Relaxed crystal structures

RuTcI6 (P-31m), relaxed in r2SCAN+rVV10:
{"group": "P-31m", "cell": {"a": 6.968, "c": 6.481}, "sites": [["Tc", "1a", 0, 0, 0], ["Ru", "1b", 0, 0, 0.5], ["I", "6k", 0.3119, 0, 0.2531]]}

RuTcI4Cl2 (C2/m), relaxed in r2SCAN+rVV10:
{"group": "C2/m", "cell": {"a": 6.464, "b": 12.283, "c": 6.201, "beta": 92.97}, "sites": [["Tc", "2a", 0, 0, 0], ["Ru", "2c", 0, 0, 0.5], ["Cl", "4i", 0.2798, 0, 0.2641], ["I", "8j", -0.1858, 0.1524, 0.2445]]}

OsTcI4Cl2 (C2/m), relaxed in r2SCAN+rVV10:
{"group": "C2/m", "cell": {"a": 6.458, "b": 12.264, "c": 6.205, "beta": 93.7}, "sites": [["Tc", "2a", 0, 0, 0], ["Os", "2c", 0, 0, 0.5], ["Cl", "4i", 0.2803, 0, 0.2689], ["I", "8j", -0.1858, 0.1523, 0.2435]]}

RuTcI4Cl2 (C2/m), relaxed in r2SCAN+rVV10:
{"group": "I2/m", "cell": {"a": 6.826, "b": 11.66, "c": 12.538, "beta": 91.67}, "sites": [["Ru", "2a", 0, 0, 0], ["Ru", "2c", 0, 0, 0.5], ["Tc", "4i", 0.0086, 0, 0.2401], ["Cl", "8j", -0.1282, 0.1404, 0.1178], ["I", "4i", 0.3335, 0, 0.1191], ["I", "4i", -0.3123, 0, 0.3634], ["I", "8j", 0.1565, 0.1606, 0.3741]]}

IrTcI4Cl2 (C2/m), relaxed in r2SCAN+rVV10:
{"group": "C2/m", "cell": {"a": 6.399, "b": 12.396, "c": 6.31, "beta": 98.37}, "sites": [["Tc", "2a", 0, 0, 0], ["Ir", "2c", 0, 0, 0.5], ["Cl", "4i", 0.2793, 0, 0.2919], ["I", "8j", -0.1901, 0.1495, 0.2323]]}

RuTcCl6 (P-31m), relaxed in r2SCAN+rVV10:
{"group": "P-31m", "cell": {"a": 6.071, "c": 5.811}, "sites": [["Tc", "1a", 0, 0, 0], ["Ru", "1b", 0, 0, 0.5], ["Cl", "6k", 0.3098, 0, 0.2492]]}

RuTcI6 (R3), relaxed in r2SCAN+rVV10:
{"group": "R3", "cell": {"a": 6.868, "c": 19.55}, "sites": [["Tc", "3a", 0, 0, 0.3333], ["Ru", "3a", 0, 0, 0.666], ["I", "9b", -0.0052, 0.3488, 0.0785], ["I", "9b", -0.0024, -0.3522, -0.079]]}

RuTcI4Cl2 (C2/m), relaxed in HSE06+D3:
{"group": "C2/m", "cell": {"a": 6.303, "b": 12.097, "c": 6.131, "beta": 93.65}, "sites": [["Tc", "2a", 0, 0, 0], ["Ru", "2c", 0, 0, 0.5], ["Cl", "4i", 0.2857, 0, 0.2667], ["I", "8j", -0.1899, 0.1535, 0.2419]]}
